Relaxed structures: P41212 TeO2(101) on P63/mmc BN(0001)

1 cell of TeO2(101) on 8 of BN(0001), with [010] along [11-20]; the film is strained by +4.8% and −3.4% in the plane and −1.3% along its normal. The learned potential PET-MAD placed the film on the substrate, for up to three pairs of terminations. DFT then relaxed up to 6 Å on each side of the interface, with the rest of the substrate held and the rest of the film rigid, and the same atoms of each slab alone.

The strained slab of P41212 TeO2(101) alone (40 O and 20 Te atoms), relaxed in r2SCAN+rVV10:
60
Lattice="5.0046 0 0 0 8.6682 0 0 0 32" pbc="T T F"
O 3.359 0.092 6.759
Te 4.078 6.931 6.764
O 4.761 4.908 6.881
O 2.943 2.825 7.236
Te 1.897 1.286 7.476
O 2.663 6.27 7.803
O 0.255 7.499 8.201
Te 4.219 3.93 8.402
O 0.348 2.44 8.521
O 2.277 0.72 9.248
O 0.977 4.876 9.347
Te 1.471 6.66 9.492
Te 3.944 0.88 10.591
O 4.767 6.909 10.711
O 3.463 2.678 10.851
O 2.726 5.24 11.405
Te 1.724 3.636 11.57
O 2.833 8.65 11.849
O 0.327 1.322 12.17
Te 4.242 6.33 12.441
O 0.216 4.721 12.612
O 0.955 7.287 13.192
O 2.274 3.061 13.305
Te 1.435 0.448 13.423
Te 3.944 3.304 14.584
O 4.774 0.681 14.706
O 3.454 5.131 14.811
O 2.713 7.691 15.413
Te 1.734 6.083 15.571
O 2.833 2.435 15.84
O 0.327 3.776 16.161
Te 4.242 0.116 16.433
O 0.216 7.175 16.603
O 0.955 1.072 17.183
O 2.274 5.515 17.296
Te 1.435 2.901 17.414
Te 3.944 5.758 18.575
O 4.774 3.135 18.697
O 3.454 7.585 18.803
O 2.713 1.477 19.404
Te 1.734 8.537 19.562
O 2.833 4.889 19.831
O 0.327 6.23 20.152
Te 4.242 2.57 20.424
O 0.226 0.95 20.595
O 0.981 3.52 21.123
O 2.258 7.946 21.296
Te 1.444 5.327 21.418
Te 3.984 8.198 22.503
O 3.484 1.319 22.657
O 4.777 5.468 22.752
O 2.856 3.763 23.48
Te 1.718 2.262 23.599
O 2.766 7.356 23.798
O 0.189 8.617 24.191
Te 4.388 4.907 24.538
O 0.427 3.361 24.776
O 2.277 1.297 25.126
O 0.865 6.1 25.247
Te 1.594 7.933 25.253
